Relaxed structures from a DFT study of S on Rh's site at the 1/2⟨110⟩ 60° dislocation in Rh (Fm-3m)

They can include metastable forms and reference structures, such as a clean host or a free molecule. Learned potentials proposed many of the starting structures, and made any amorphous part.

The defect in the dipole's cell (Rh629S), relaxed in PBEsol with the first 423 atoms held:
630
Lattice="40.6923 0 -0.6684 1.2043 26.2167 0.6924 0 0 8.0214" pbc="T T T"
Rh 19.523 1.009 -0.283
Rh 39.639 9.877 -0.299
Rh 29.058 0.848 -0.168
Rh 24.29 0.858 -0.246
Rh 25.884 3.016 -0.175
Rh 21.156 3.115 -0.21
Rh 22.783 5.244 -0.15
Rh 38.204 7.618 -0.202
Rh 35.098 9.699 -0.171
Rh 36.579 11.949 -0.233
Rh 33.828 0.95 -0.06
Rh 30.61 3.037 -0.112
Rh 35.337 3.162 -0.056
Rh 27.461 5.187 -0.125
Rh 32.133 5.243 -0.098
Rh 36.815 5.379 -0.078
Rh 33.62 7.463 -0.122
Rh 38.6 1.124 0.007
Rh 40.088 3.338 0.003
Rh 2.021 7.829 0.24
Rh 31.973 22.773 0.484
Rh 33.509 24.956 0.602
Rh 0.868 5.543 0.703
Rh 35.343 20.712 0.672
Rh 36.815 22.917 0.705
Rh 38.303 25.131 0.701
Rh 2.701 1.299 0.774
Rh 40.088 20.876 0.786
Rh 41.566 23.092 0.764
Rh 7.524 1.367 0.937
Rh 4.237 3.482 0.891
Rh 40.325 14.306 0.942
Rh 38.699 18.637 0.91
Rh 17.13 1.117 1.041
Rh 12.33 1.321 1.006
Rh 9.119 3.534 1.036
Rh 40.47 7.722 1.049
Rh 38.845 12.043 1.031
Rh 37.264 16.377 1.008
Rh 26.672 0.838 1.121
Rh 21.91 0.917 1.071
Rh 23.523 3.05 1.142
Rh 18.78 3.206 1.115
Rh 13.991 3.427 1.091
Rh 5.761 5.64 1.101
Rh 37.373 9.78 1.11
Rh 35.793 14.118 1.095
Rh 34.191 18.426 1.138
Rh 31.446 0.884 1.229
Rh 28.246 3.013 1.191
Rh 25.124 5.201 1.198
Rh 29.797 5.202 1.227
Rh 20.435 5.313 1.179
Rh 34.471 5.305 1.249
Rh 15.682 5.508 1.171
Rh 10.679 5.668 1.161
Rh 31.317 7.41 1.23
Rh 35.918 7.533 1.186
Rh 13.092 7.872 1.235
Rh 32.817 9.634 1.207
Rh 34.31 11.87 1.167
Rh 36.211 1.033 1.312
Rh 32.972 3.09 1.255
Rh 37.709 3.246 1.306
Rh 39.172 5.462 1.281
Rh 8.712 7.89 1.279
Rh 14.644 9.988 1.295
Rh 10.167 10.113 1.344
Rh 4.257 7.856 1.431
Rh 5.706 10.07 1.444
Rh 7.198 12.293 1.428
Rh 11.697 12.292 1.371
Rh 8.709 14.504 1.432
Rh 2.382 25.305 1.436
Rh 2.685 12.212 1.54
Rh 4.172 14.444 1.496
Rh 1.112 16.556 1.548
Rh 5.676 16.668 1.478
Rh 10.244 16.691 1.451
Rh 2.59 18.792 1.498
Rh 7.199 18.879 1.478
Rh 11.812 18.861 1.483
Rh 4.077 21.012 1.474
Rh 13.427 21.012 1.526
Rh 8.749 21.069 1.501
Rh 5.6 23.218 1.488
Rh 7.151 25.407 1.544
Rh 1.209 9.975 1.613
Rh 15.054 23.141 1.586
Rh 10.326 23.24 1.551
Rh 11.919 25.398 1.622
Rh 16.687 25.248 1.658
Rh 31.1 24.913 1.846
Rh 34.413 22.821 1.972
Rh 35.906 25.035 1.999
Rh 0.304 1.219 2.051
Rh 1.797 3.434 2.077
Rh 37.731 20.793 2.1
Rh 39.194 23.009 2.075
Rh 40.692 25.222 2.07
Rh 5.11 1.342 2.204
Rh 40.986 18.722 2.196
Rh 9.931 1.367 2.315
Rh 6.673 3.512 2.323
Rh 3.327 5.594 2.303
Rh 41.111 12.137 2.288
Rh 39.531 16.474 2.272
Rh 36.434 18.532 2.334
Rh 24.29 0.858 2.428
Rh 19.523 1.009 2.391
Rh 14.732 1.227 2.363
Rh 16.392 3.313 2.441
Rh 11.568 3.517 2.406
Rh 39.639 9.877 2.374
Rh 36.579 11.949 2.441
Rh 38.059 14.212 2.351
Rh 35.003 16.28 2.438
Rh 29.058 0.848 2.506
Rh 25.884 3.016 2.499
Rh 21.156 3.115 2.464
Rh 22.783 5.244 2.524
Rh 27.461 5.187 2.549
Rh 18.073 5.403 2.511
Rh 13.223 5.612 2.504
Rh 8.193 5.663 2.482
Rh 38.204 7.618 2.472
Rh 35.098 9.699 2.502
Rh 33.828 0.95 2.613
Rh 30.61 3.037 2.562
Rh 35.337 3.162 2.617
Rh 32.133 5.243 2.576
Rh 36.815 5.379 2.596
Rh 33.62 7.463 2.552
Rh 15.296 7.746 2.563
Rh 10.905 7.923 2.589
Rh 38.6 1.124 2.681
Rh 40.088 3.338 2.677
Rh 6.492 7.859 2.666
Rh 7.936 10.096 2.723
Rh 12.404 10.082 2.652
Rh 9.446 12.31 2.731
Rh 4.946 12.263 2.812
Rh 6.442 14.485 2.795
Rh 10.978 14.492 2.751
Rh 3.393 16.621 2.843
Rh 7.96 16.694 2.798
Rh 12.528 16.655 2.783
Rh 4.893 18.845 2.82
Rh 9.506 18.885 2.816
Rh 1.739 20.95 2.801
Rh 6.413 21.054 2.822
Rh 3.238 23.165 2.794
Rh 4.764 25.371 2.82
Rh 2.021 7.829 2.913
Rh 3.464 10.04 2.855
Rh 1.901 14.385 2.884
Rh 11.086 21.055 2.852
Rh 7.963 23.243 2.859
Rh 12.687 23.206 2.908
Rh 9.538 25.418 2.928
Rh 14.3 25.339 2.979
Rh 31.973 22.773 3.157
Rh 35.343 20.712 3.346
Rh 33.509 24.956 3.276
Rh 2.701 1.299 3.447
Rh 0.868 5.543 3.376
Rh 36.815 22.917 3.379
Rh 41.566 23.092 3.438
Rh 38.303 25.131 3.375
Rh 40.088 20.876 3.459
Rh 7.524 1.367 3.611
Rh 4.237 3.482 3.565
Rh 40.325 14.306 3.616
Rh 38.699 18.637 3.584
Rh 21.91 0.917 3.744
Rh 17.13 1.117 3.714
Rh 12.33 1.321 3.679
Rh 9.119 3.534 3.71
Rh 40.47 7.722 3.722
Rh 38.845 12.043 3.705
Rh 37.264 16.377 3.682
Rh 26.672 0.838 3.795
Rh 23.523 3.05 3.816
Rh 18.78 3.206 3.788
Rh 13.991 3.427 3.765
Rh 15.682 5.508 3.845
Rh 5.761 5.64 3.775
Rh 10.679 5.668 3.835
Rh 37.373 9.78 3.784
Rh 34.31 11.87 3.84
Rh 35.793 14.118 3.769
Rh 34.191 18.426 3.811
Rh 31.446 0.884 3.903
Rh 28.247 3.013 3.864
Rh 32.972 3.09 3.929
Rh 25.124 5.201 3.871
Rh 29.797 5.202 3.901
Rh 20.435 5.313 3.852
Rh 34.471 5.305 3.923
Rh 31.317 7.41 3.904
Rh 35.918 7.533 3.86
Rh 13.092 7.872 3.909
Rh 32.817 9.634 3.881
Rh 36.211 1.033 3.985
Rh 37.709 3.246 3.98
Rh 39.172 5.462 3.955
Rh 8.712 7.89 3.953
Rh 14.644 9.988 3.969
Rh 10.167 10.113 4.018
Rh 11.697 12.292 4.044
Rh 4.257 7.856 4.105
Rh 5.706 10.07 4.117
Rh 7.198 12.293 4.102
Rh 8.709 14.504 4.106
Rh 10.244 16.691 4.125
Rh 4.077 21.012 4.148
Rh 2.382 25.305 4.11
Rh 2.685 12.212 4.213
Rh 4.172 14.444 4.17
Rh 1.112 16.556 4.222
Rh 5.676 16.668 4.152
Rh 2.59 18.792 4.172
Rh 7.199 18.879 4.152
Rh 11.812 18.861 4.156
Rh 13.427 21.012 4.2
Rh 8.749 21.069 4.175
Rh 5.6 23.218 4.161
Rh 10.326 23.24 4.225
Rh 7.151 25.407 4.217
Rh 1.209 9.975 4.286
Rh 15.054 23.141 4.26
Rh 16.687 25.248 4.332
Rh 11.919 25.398 4.295
Rh 31.1 24.913 4.519
Rh 34.413 22.821 4.646
Rh 0.304 1.219 4.725
Rh 39.194 23.009 4.749
Rh 35.906 25.035 4.672
Rh 40.692 25.222 4.744
Rh 1.797 3.434 4.751
Rh 37.731 20.793 4.774
Rh 5.11 1.342 4.877
Rh 39.531 16.474 4.946
Rh 40.986 18.722 4.87
Rh 14.732 1.227 5.036
Rh 9.931 1.367 4.989
Rh 6.672 3.512 4.996
Rh 3.327 5.594 4.977
Rh 39.639 9.877 5.048
Rh 41.111 12.137 4.962
Rh 38.059 14.212 5.025
Rh 36.434 18.532 5.008
Rh 24.29 0.858 5.102
Rh 19.523 1.009 5.065
Rh 21.156 3.115 5.138
Rh 16.392 3.313 5.115
Rh 11.568 3.517 5.079
Rh 38.204 7.618 5.146
Rh 36.579 11.949 5.114
Rh 35.003 16.28 5.112
Rh 29.058 0.848 5.18
Rh 25.884 3.016 5.173
Rh 30.61 3.037 5.236
Rh 22.783 5.244 5.198
Rh 27.461 5.187 5.223
Rh 32.133 5.243 5.25
Rh 18.073 5.403 5.184
Rh 13.223 5.612 5.177
Rh 8.193 5.663 5.156
Rh 33.62 7.463 5.226
Rh 15.296 7.746 5.237
Rh 35.098 9.699 5.176
Rh 33.828 0.95 5.287
Rh 35.337 3.162 5.291
Rh 40.088 3.338 5.35
Rh 36.815 5.379 5.27
Rh 6.492 7.859 5.34
Rh 10.905 7.923 5.263
Rh 12.404 10.082 5.325
Rh 38.6 1.124 5.354
Rh 7.936 10.096 5.397
Rh 9.446 12.31 5.404
Rh 10.978 14.492 5.425
Rh 3.464 10.04 5.529
Rh 4.946 12.263 5.486
Rh 6.442 14.485 5.469
Rh 3.393 16.621 5.517
Rh 7.96 16.694 5.472
Rh 12.528 16.655 5.456
Rh 4.893 18.845 5.494
Rh 9.506 18.885 5.49
Rh 1.739 20.95 5.475
Rh 6.413 21.054 5.496
Rh 11.086 21.055 5.526
Rh 3.238 23.165 5.468
Rh 7.963 23.243 5.533
Rh 4.764 25.371 5.494
Rh 2.021 7.829 5.587
Rh 1.901 14.385 5.557
Rh 12.687 23.206 5.582
Rh 9.538 25.418 5.602
Rh 14.3 25.339 5.653
Rh 31.973 22.773 5.831
Rh 33.509 24.956 5.95
Rh 0.868 5.543 6.05
Rh 35.343 20.712 6.02
Rh 38.303 25.131 6.049
Rh 2.701 1.299 6.121
Rh 40.088 20.876 6.133
Rh 36.815 22.917 6.052
Rh 41.566 23.092 6.112
Rh 4.237 3.482 6.239
Rh 7.524 1.367 6.284
Rh 40.325 14.306 6.29
Rh 38.699 18.637 6.258
Rh 21.91 0.917 6.418
Rh 17.13 1.117 6.388
Rh 12.33 1.321 6.353
Rh 13.991 3.427 6.438
Rh 9.119 3.534 6.383
Rh 5.761 5.64 6.449
Rh 40.47 7.722 6.396
Rh 38.845 12.043 6.378
Rh 35.793 14.118 6.442
Rh 37.264 16.377 6.356
Rh 26.672 0.838 6.469
Rh 23.523 3.05 6.489
Rh 28.247 3.013 6.538
Rh 18.78 3.206 6.462
Rh 25.124 5.201 6.545
Rh 20.435 5.313 6.526
Rh 15.682 5.508 6.518
Rh 10.679 5.668 6.509
Rh 35.918 7.533 6.533
Rh 37.373 9.78 6.457
Rh 34.31 11.87 6.514
Rh 34.191 18.426 6.485
Rh 31.446 0.884 6.576
Rh 32.972 3.09 6.603
Rh 29.797 5.202 6.575
Rh 34.471 5.305 6.596
Rh 39.172 5.462 6.629
Rh 31.317 7.41 6.577
Rh 8.712 7.89 6.627
Rh 13.092 7.872 6.583
Rh 32.817 9.634 6.554
Rh 14.644 9.988 6.643
Rh 36.211 1.033 6.659
Rh 37.709 3.246 6.654
Rh 10.167 10.113 6.691
Rh 11.697 12.292 6.718
Rh 4.257 7.856 6.778
Rh 5.706 10.071 6.791
Rh 7.198 12.293 6.775
Rh 4.172 14.444 6.843
Rh 8.709 14.504 6.78
Rh 5.676 16.668 6.826
Rh 10.244 16.691 6.799
Rh 2.59 18.792 6.846
Rh 7.199 18.879 6.826
Rh 11.812 18.861 6.83
Rh 4.077 21.012 6.821
Rh 8.749 21.069 6.848
Rh 5.6 23.218 6.835
Rh 2.382 25.305 6.784
Rh 2.685 12.212 6.887
Rh 1.112 16.556 6.895
Rh 13.427 21.012 6.874
Rh 15.054 23.141 6.934
Rh 10.326 23.24 6.898
Rh 7.151 25.407 6.891
Rh 1.209 9.975 6.96
Rh 16.687 25.248 7.006
Rh 11.919 25.398 6.969
Rh 31.1 24.913 7.193
Rh 34.413 22.821 7.319
Rh 35.906 25.035 7.346
Rh 0.304 1.219 7.398
Rh 1.797 3.434 7.424
Rh 37.731 20.793 7.447
Rh 39.194 23.009 7.422
Rh 40.692 25.222 7.417
Rh 40.986 18.722 7.544
Rh 5.11 1.342 7.551
Rh 41.111 12.137 7.635
Rh 39.531 16.474 7.62
Rh 14.732 1.227 7.71
Rh 9.931 1.367 7.662
Rh 6.672 3.512 7.67
Rh 3.327 5.594 7.651
Rh 38.059 14.212 7.698
Rh 36.434 18.532 7.681
Rh 16.392 3.313 7.788
Rh 11.568 3.517 7.753
Rh 8.193 5.663 7.829
Rh 35.003 16.28 7.785
Rh 18.073 5.403 7.858
Rh 13.223 5.612 7.851
Rh 15.296 7.746 7.911
Rh 10.905 7.924 7.936
Rh 6.492 7.859 8.014
Rh 12.404 10.082 7.999
Rh 7.936 10.096 8.07
Rh 9.446 12.31 8.078
Rh 6.442 14.485 8.143
Rh 10.978 14.492 8.1
Rh 7.96 16.694 8.146
Rh 12.528 16.655 8.131
Rh 1.739 20.95 8.149
Rh 3.238 23.165 8.142
Rh 3.464 10.04 8.202
Rh 4.946 12.263 8.16
Rh 1.901 14.385 8.232
Rh 3.393 16.621 8.191
Rh 4.893 18.845 8.168
Rh 9.506 18.885 8.164
Rh 6.413 21.054 8.171
Rh 11.086 21.055 8.2
Rh 7.963 23.243 8.207
Rh 4.764 25.371 8.168
Rh 12.687 23.206 8.256
Rh 14.3 25.339 8.327
Rh 9.538 25.418 8.276
Rh 33.526 14.043 -0.162
Rh 24.398 7.394 -0.105
Rh 29.012 7.376 -0.101
Rh 19.805 7.523 -0.112
Rh 25.968 9.559 -0.074
Rh 30.535 9.587 -0.102
Rh 21.405 9.663 -0.064
Rh 27.5 11.752 -0.058
Rh 32.039 11.812 -0.12
Rh 29.011 13.965 -0.054
Rh 22.965 11.801 -0.025
Rh 24.526 13.934 0.005
Rh 27.496 18.364 0.091
Rh 23.12 18.442 0.161
Rh 25.533 20.598 0.216
Rh 30.447 20.615 0.274
Rh 27.096 22.725 0.341
Rh 22.218 22.836 0.289
Rh 23.881 24.937 0.371
Rh 28.688 24.89 0.439
Rh 22.096 7.446 1.227
Rh 26.705 7.369 1.235
Rh 17.535 7.624 1.224
Rh 31.265 13.993 1.237
Rh 32.743 16.215 1.197
Rh 23.682 9.595 1.269
Rh 28.251 9.56 1.252
Rh 19.14 9.757 1.277
Rh 25.237 11.742 1.305
Rh 29.77 11.771 1.253
Rh 20.702 11.896 1.322
Rh 16.198 12.118 1.343
Rh 26.763 13.945 1.318
Rh 28.263 16.16 1.318
Rh 22.256 14.027 1.372
Rh 17.766 14.255 1.387
Rh 13.249 14.444 1.404
Rh 23.802 16.185 1.434
Rh 19.325 16.388 1.437
Rh 14.809 16.59 1.446
Rh 25.308 18.34 1.45
Rh 29.716 18.399 1.382
Rh 20.911 18.51 1.497
Rh 16.407 18.732 1.493
Rh 18.138 20.854 1.541
Rh 28.013 20.591 1.567
Rh 22.988 20.662 1.56
Rh 24.649 22.743 1.645
Rh 19.818 22.945 1.611
Rh 32.882 20.66 1.745
Rh 29.535 22.743 1.727
Rh 26.28 24.89 1.735
Rh 21.478 25.03 1.689
Rh 33.526 14.043 2.511
Rh 24.398 7.392 2.568
Rh 29.012 7.377 2.572
Rh 19.805 7.524 2.562
Rh 25.969 9.559 2.605
Rh 30.535 9.588 2.572
Rh 21.405 9.665 2.61
Rh 16.887 9.869 2.62
Rh 22.966 11.811 2.649
Rh 27.506 11.751 2.614
Rh 32.039 11.811 2.554
Rh 29.013 13.961 2.616
Rh 30.486 16.186 2.611
Rh 31.952 18.397 2.619
Rh 18.448 12.003 2.67
Rh 13.95 12.224 2.692
Rh 24.521 13.954 2.689
Rh 20.014 14.144 2.714
Rh 15.513 14.361 2.732
Rh 26.04 16.141 2.708
Rh 21.566 16.28 2.769
Rh 17.084 16.5 2.787
Rh 23.118 18.392 2.825
Rh 27.499 18.361 2.768
Rh 18.676 18.636 2.831
Rh 14.116 18.808 2.825
Rh 25.521 20.587 2.89
Rh 30.448 20.615 2.947
Rh 20.525 20.752 2.881
Rh 15.776 20.944 2.873
Rh 17.43 23.051 2.937
Rh 27.09 22.72 3.015
Rh 22.231 22.821 2.965
Rh 23.879 24.935 3.045
Rh 19.08 25.141 3.01
Rh 28.685 24.889 3.113
Rh 22.096 7.446 3.901
Rh 26.705 7.371 3.907
Rh 17.535 7.625 3.897
Rh 23.682 9.596 3.943
Rh 28.253 9.561 3.927
Rh 29.77 11.771 3.928
Rh 31.265 13.992 3.911
Rh 32.741 16.215 3.867
Rh 19.14 9.758 3.95
Rh 25.239 11.747 3.966
Rh 20.703 11.899 3.998
Rh 16.199 12.119 4.017
Rh 26.77 13.944 3.984
Rh 22.267 14.045 4.031
Rh 28.269 16.16 4
Rh 17.767 14.254 4.063
Rh 13.248 14.444 4.078
Rh 23.812 16.176 4.088
Rh 19.329 16.39 4.114
Rh 14.809 16.589 4.116
Rh 25.305 18.328 4.143
Rh 29.716 18.399 4.06
Rh 20.92 18.519 4.165
Rh 16.405 18.733 4.168
Rh 22.965 20.64 4.235
Rh 28.015 20.591 4.241
Rh 18.136 20.855 4.216
Rh 24.641 22.736 4.321
Rh 19.817 22.946 4.285
Rh 32.883 20.661 4.418
Rh 29.537 22.743 4.4
Rh 26.278 24.888 4.409
Rh 21.478 25.032 4.361
Rh 24.398 7.393 5.242
Rh 29.012 7.376 5.246
Rh 19.805 7.523 5.235
Rh 30.535 9.587 5.246
Rh 32.039 11.812 5.227
Rh 33.525 14.044 5.185
Rh 25.967 9.56 5.276
Rh 21.406 9.664 5.282
Rh 16.886 9.87 5.294
Rh 22.965 11.811 5.323
Rh 27.503 11.75 5.29
Rh 18.447 12.004 5.342
Rh 24.529 13.945 5.32
Rh 29.014 13.964 5.294
Rh 30.504 16.187 5.283
Rh 31.954 18.4 5.293
Rh 13.95 12.223 5.366
Rh 20.019 14.14 5.391
Rh 15.511 14.361 5.407
Rh 26.024 16.143 5.37
Rh 21.594 16.286 5.424
Rh 27.497 18.365 5.448
Rh 17.073 16.501 5.457
Rh 23.14 18.381 5.503
Rh 18.679 18.633 5.504
Rh 14.115 18.808 5.499
Rh 15.775 20.943 5.547
Rh 25.536 20.596 5.562
Rh 30.448 20.615 5.621
Rh 20.524 20.753 5.557
Rh 22.215 22.836 5.637
Rh 17.43 23.051 5.611
Rh 27.096 22.725 5.689
Rh 23.879 24.936 5.718
Rh 19.08 25.14 5.684
Rh 28.687 24.89 5.787
Rh 32.745 16.216 6.545
Rh 22.096 7.446 6.575
Rh 26.705 7.369 6.583
Rh 17.536 7.626 6.572
Rh 23.682 9.598 6.616
Rh 28.252 9.561 6.6
Rh 19.14 9.758 6.624
Rh 25.234 11.753 6.646
Rh 29.769 11.771 6.602
Rh 31.265 13.993 6.585
Rh 20.7 11.889 6.672
Rh 16.199 12.119 6.691
Rh 22.269 14.039 6.696
Rh 26.766 13.951 6.652
Rh 17.768 14.257 6.733
Rh 28.266 16.164 6.674
Rh 29.716 18.397 6.732
Rh 13.248 14.444 6.752
Rh 19.333 16.388 6.784
Rh 14.807 16.59 6.793
Rh 25.287 18.353 6.801
Rh 20.929 18.517 6.829
Rh 16.407 18.732 6.841
Rh 28.016 20.594 6.915
Rh 22.995 20.656 6.896
Rh 18.137 20.853 6.89
Rh 24.644 22.746 6.992
Rh 19.817 22.945 6.959
Rh 21.478 25.031 7.036
S 23.716 15.913 7.135
Rh 32.883 20.661 7.092
Rh 29.539 22.744 7.075
Rh 26.281 24.89 7.082
Rh 16.887 9.87 7.968
Rh 18.448 12.004 8.017
Rh 13.95 12.223 8.039
Rh 26.011 16.158 8.012
Rh 30.503 16.186 7.955
Rh 31.953 18.4 7.968
Rh 20.01 14.138 8.062
Rh 15.512 14.36 8.08
Rh 21.58 16.288 8.093
Rh 17.075 16.5 8.127
Rh 18.681 18.632 8.176
Rh 14.115 18.808 8.174
Rh 20.53 20.75 8.23
Rh 15.775 20.943 8.221
Rh 17.43 23.051 8.284
Rh 19.08 25.14 8.358
